Relaxed structures: Cu5Sn4 with Pd on 3 of 15 Cu sites

The cell and atoms relaxed within their starting symmetry. The learned potential PET-MAD chose the sites of any additives.

The crystal (Cu12Pd3Sn12), relaxed in r2SCAN:
27
Lattice="7.299 -0.0072 -0.0357 -3.6558 6.3355 0.0428 -0.0492 -0.0575 10.3614" pbc="T T T"
Cu 2.306 0.026 0.026
Sn 0.976 2.277 0.209
Cu 3.637 6.227 1.24
Cu 3.497 2.087 1.287
Cu -0.304 4.303 1.392
Sn 5.989 1.892 2.494
Cu 4.705 4.139 2.55
Sn 2.086 4.237 2.579
Sn 2.39 0.102 2.773
Cu 3.548 2.197 3.815
Cu -0.249 4.188 3.919
Pd 3.506 6.242 3.915
Sn 1.059 2.114 5.011
Sn 4.718 -0.027 5.154
Sn 4.693 4.196 5.326
Pd 3.428 2.075 6.449
Cu -0.114 4.094 6.404
Cu 7.15 0.057 6.505
Sn -1.302 6.152 7.615
Cu 0.997 2.067 7.773
Sn 2.317 4.339 7.767
Sn 5.709 2.021 7.859
Cu -0.057 0.014 9.06
Cu 3.284 1.975 9.114
Pd -0.187 4.186 9.075
Sn 4.565 4.019 10.173
Sn 1.214 6.272 10.376
